Relaxed structures: P-4m2 Ga2AsP(112) [zincblende (110)] on Pcca BiGaO3(001)

2 cells of Ga2AsP(112) on 3 of BiGaO3(001), with [1-10] along [100]; the film is strained by −1.7% and −2.2% in the plane and +1.3% along its normal. The learned potential PET-MAD placed the film on the substrate, for up to three pairs of terminations. DFT then relaxed up to 6 Å on each side of the interface, with the rest of the substrate held and the rest of the film rigid, and the same atoms of each slab alone.

The interface (24 As, 24 Bi, 72 Ga, 72 O and 24 P atoms), relaxed in r2SCAN+rVV10:
216
Lattice="0 5.4134 0 -15.4294 0 0 0 0 57.6" pbc="T T F"
O -12.032 3.028 7.247
O -6.889 3.028 7.247
O -1.746 3.028 7.247
Bi -10.56 4.145 8.258
Bi -5.417 4.145 8.258
Bi -0.274 4.145 8.258
Ga -12.72 2.04 8.589
Ga -7.577 2.04 8.589
Ga -2.434 2.04 8.589
O -14.514 2.176 8.905
O -9.371 2.176 8.905
O -4.228 2.176 8.905
O -11.798 0.543 9.177
O -6.655 0.543 9.177
O -1.512 0.543 9.177
O -11.81 3.261 9.873
O -6.667 3.261 9.873
O -1.524 3.261 9.873
O -14.548 4.848 10.368
O -9.405 4.848 10.368
O -4.262 4.848 10.368
Bi -10.368 1.34 10.676
Bi -5.225 1.34 10.676
Bi -0.081 1.34 10.676
Ga -12.977 4.161 11.018
Ga -7.834 4.161 11.018
Ga -2.691 4.161 11.018
O -13.55 2.678 12.032
O -8.406 2.678 12.032
O -3.263 2.678 12.032
O -12.117 5.403 12.091
O -6.973 5.403 12.091
O -1.83 5.403 12.091
Ga -12.858 1.353 13.144
Ga -7.715 1.353 13.144
Ga -2.572 1.353 13.144
Bi -10.286 4.06 13.409
Bi -5.143 4.06 13.409
Bi 0 4.06 13.409
O -14.242 0.512 14.031
O -9.099 0.512 14.031
O -3.956 0.512 14.031
O -11.473 2.194 14.031
O -6.33 2.194 14.031
O -1.187 2.194 14.031
O -14.242 3.219 15.038
O -9.099 3.219 15.038
O -3.956 3.219 15.038
O -11.473 4.901 15.038
O -6.33 4.901 15.038
O -1.187 4.901 15.038
Bi -10.286 1.353 15.66
Bi -5.143 1.353 15.66
Bi 0 1.353 15.66
Ga -12.858 4.06 15.925
Ga -7.715 4.06 15.925
Ga -2.572 4.06 15.925
O -13.576 0 17.004
O -8.432 0 17.004
O -3.289 0 17.004
O -12.14 2.707 17.004
O -6.997 2.707 17.004
O -1.854 2.707 17.004
Ga -12.858 1.353 18.083
Ga -7.715 1.353 18.083
Ga -2.572 1.353 18.083
Bi -10.286 4.06 18.348
Bi -5.143 4.06 18.348
Bi 0 4.06 18.348
O -11.473 0.512 18.97
O -6.33 0.512 18.97
O -1.187 0.512 18.97
O -14.242 2.194 18.97
O -9.099 2.194 18.97
O -3.956 2.194 18.97
O -11.473 3.219 19.977
O -6.33 3.219 19.977
O -1.187 3.219 19.977
O -14.242 4.901 19.977
O -9.099 4.901 19.977
O -3.956 4.901 19.977
Bi -10.286 1.353 20.599
Bi -5.143 1.353 20.599
Bi 0 1.353 20.599
Ga -12.858 4.06 20.864
Ga -7.715 4.06 20.864
Ga -2.572 4.06 20.864
O -13.635 2.682 21.88
O -8.475 2.674 21.86
O -3.294 2.664 21.908
O -7.012 5.393 21.935
O -12.185 5.358 22.012
O -1.945 5.325 22.1
Ga -7.607 1.454 22.942
Ga -12.778 1.466 22.96
Ga -2.482 1.473 23.083
Bi -10.221 4.093 23.195
Bi -5.027 4.154 23.22
O -6.042 2.24 23.507
Bi -0.17 4.147 23.514
O -11.204 2.201 23.574
O -0.922 2.175 23.728
O -8.739 0.52 24.068
O -13.821 0.628 24.251
O -3.618 0.582 24.258
O -8.791 3.207 24.734
O -3.77 3.276 24.762
O -13.961 3.322 24.942
O -6.129 4.983 24.902
O -11.136 4.814 24.977
Ga -7.876 4.7 25.297
Ga -12.902 4.775 25.309
O -1.095 4.771 25.326
Bi -10.087 1.559 25.648
Bi -5.137 1.6 25.623
Ga -2.899 4.706 25.569
Bi -14.901 1.695 26.036
O -8.484 0.31 26.701
O -3.936 0.16 26.838
O -13.143 0.407 26.822
As -2.779 2.981 28.033
P -6.591 3.361 28.036
As -10.594 3.39 28.064
P -14.336 3.268 28.301
Ga -4.597 4.589 28.344
Ga -8.537 4.673 28.307
Ga -12.565 4.806 28.372
Ga -0.933 4.28 28.667
Ga -6.602 2.092 30.03
P -4.735 0.639 30.199
As -8.595 0.743 30.194
Ga -10.553 2.166 30.167
As -0.884 0.628 30.266
P -12.4 0.703 30.279
Ga -14.322 1.978 30.256
Ga -2.86 2 30.267
As -6.67 3.344 32.149
As -14.371 3.371 32.218
P -10.487 3.391 32.193
P -2.817 3.371 32.193
Ga -12.385 4.732 32.183
Ga -4.732 4.744 32.162
Ga -8.597 4.795 32.211
Ga -0.915 4.718 32.292
Ga -10.487 2.039 34.141
Ga -2.773 2.039 34.141
As -12.446 0.663 34.18
P -8.581 0.68 34.186
As -4.731 0.663 34.18
P -0.866 0.68 34.186
Ga -14.397 2.056 34.225
Ga -6.682 2.056 34.225
Ga -8.569 4.746 36.127
Ga -0.854 4.746 36.127
P -14.377 3.386 36.172
As -10.527 3.37 36.166
P -6.662 3.386 36.172
As -2.812 3.37 36.166
Ga -12.478 4.763 36.211
Ga -4.763 4.763 36.211
Ga -14.364 2.039 38.113
Ga -6.65 2.039 38.113
P -12.458 0.68 38.158
As -8.608 0.663 38.152
P -4.743 0.68 38.158
As -0.893 0.663 38.152
Ga -10.559 2.056 38.197
Ga -2.845 2.056 38.197
As -14.404 3.37 40.138
P -10.539 3.386 40.144
As -6.689 3.37 40.138
P -2.825 3.386 40.144
Ga -12.446 4.746 40.099
Ga -4.731 4.746 40.099
Ga -8.641 4.763 40.182
Ga -0.926 4.763 40.182
As -12.485 0.663 42.124
P -8.621 0.68 42.13
As -4.771 0.663 42.124
P -0.906 0.68 42.13
Ga -10.527 2.039 42.085
Ga -2.812 2.039 42.085
Ga -14.437 2.056 42.169
Ga -6.722 2.056 42.169
P -14.416 3.386 44.116
As -10.566 3.37 44.11
P -6.702 3.386 44.116
As -2.852 3.37 44.11
Ga -8.608 4.746 44.071
Ga -0.893 4.746 44.071
Ga -12.518 4.763 44.155
Ga -4.803 4.763 44.155
Ga -14.39 2.039 46.045
Ga -6.675 2.039 46.045
As -8.625 0.632 46.108
As -0.91 0.632 46.108
P -12.495 0.654 46.123
P -4.78 0.654 46.123
Ga -10.588 2.016 46.1
Ga -2.873 2.016 46.1
P -10.572 3.373 48.038
P -2.857 3.373 48.038
As -14.409 3.373 48.074
As -6.694 3.373 48.074
Ga -12.448 4.775 48.144
Ga -4.734 4.775 48.144
Ga -8.674 4.736 48.182
Ga -0.959 4.736 48.182
Ga -10.559 1.684 49.637
Ga -2.844 1.684 49.637
Ga -14.451 1.596 49.675
Ga -6.736 1.596 49.675
P -8.679 0.496 50.245
P -0.964 0.496 50.245
As -12.469 0.455 50.364
As -4.754 0.455 50.364

The strained slab of P-4m2 Ga2AsP(112) [zincblende (110)] alone (24 As, 48 Ga and 24 P atoms), relaxed in r2SCAN+rVV10:
96
Lattice="0 5.4134 0 -15.4294 0 0 0 0 35.84" pbc="T T F"
As -10.561 3.15 6.695
As -2.847 3.148 6.694
P -14.344 3.201 6.823
P -6.628 3.2 6.822
Ga -8.578 4.287 7.395
Ga -0.865 4.287 7.395
Ga -12.466 4.393 7.435
Ga -4.751 4.393 7.435
Ga -14.343 2.023 8.876
Ga -6.628 2.022 8.875
Ga -10.563 2.074 8.924
Ga -2.849 2.074 8.924
P -12.44 0.665 9.028
As -8.61 0.655 8.992
P -4.725 0.665 9.028
As -0.895 0.655 8.992
As -14.393 3.332 10.947
P -10.519 3.349 10.948
As -6.678 3.332 10.947
P -2.805 3.349 10.948
Ga -12.425 4.711 10.961
Ga -8.629 4.739 11.027
Ga -4.711 4.711 10.961
Ga -0.915 4.739 11.027
Ga -10.5 2.024 12.912
Ga -2.786 2.024 12.912
As -12.459 0.648 12.952
As -4.744 0.648 12.952
P -8.594 0.665 12.958
P -0.879 0.665 12.958
Ga -14.41 2.042 12.996
Ga -6.695 2.042 12.996
P -14.39 3.372 14.944
As -10.54 3.355 14.938
P -6.675 3.372 14.944
As -2.825 3.355 14.938
Ga -8.582 4.731 14.898
Ga -0.867 4.731 14.898
Ga -12.491 4.748 14.982
Ga -4.777 4.748 14.982
As -8.621 0.648 16.924
As -0.906 0.648 16.924
P -12.471 0.665 16.93
P -4.756 0.665 16.93
Ga -14.377 2.024 16.884
Ga -6.663 2.024 16.884
Ga -10.572 2.042 16.968
Ga -2.858 2.042 16.968
As -14.417 3.355 18.91
P -10.552 3.372 18.916
As -6.702 3.355 18.91
P -2.838 3.372 18.916
Ga -12.459 4.731 18.87
Ga -4.744 4.731 18.87
Ga -8.654 4.748 18.954
Ga -0.939 4.748 18.954
As -12.498 0.648 20.896
As -4.784 0.648 20.896
P -8.633 0.665 20.902
P -0.919 0.665 20.902
Ga -14.45 2.042 20.94
Ga -10.54 2.024 20.856
Ga -6.735 2.042 20.94
Ga -2.825 2.024 20.856
Ga -8.621 4.731 22.842
Ga -0.906 4.731 22.842
P -14.429 3.372 22.888
As -10.579 3.355 22.882
P -6.715 3.372 22.888
As -2.865 3.355 22.882
Ga -12.531 4.748 22.926
Ga -4.816 4.748 22.926
Ga -14.403 2.024 24.817
Ga -6.688 2.024 24.817
P -12.508 0.639 24.895
As -8.638 0.617 24.88
P -4.793 0.639 24.895
As -0.923 0.617 24.88
Ga -10.601 2.001 24.872
Ga -2.886 2.001 24.872
As -14.422 3.358 26.846
P -10.585 3.358 26.81
As -6.707 3.358 26.846
P -2.87 3.358 26.81
Ga -12.461 4.76 26.916
Ga -4.747 4.76 26.916
Ga -8.687 4.721 26.954
Ga -0.972 4.721 26.954
Ga -14.464 1.581 28.446
Ga -6.749 1.581 28.446
Ga -10.572 1.67 28.409
Ga -2.857 1.67 28.409
P -8.692 0.481 29.016
P -0.977 0.481 29.016
As -12.482 0.44 29.136
As -4.767 0.44 29.136
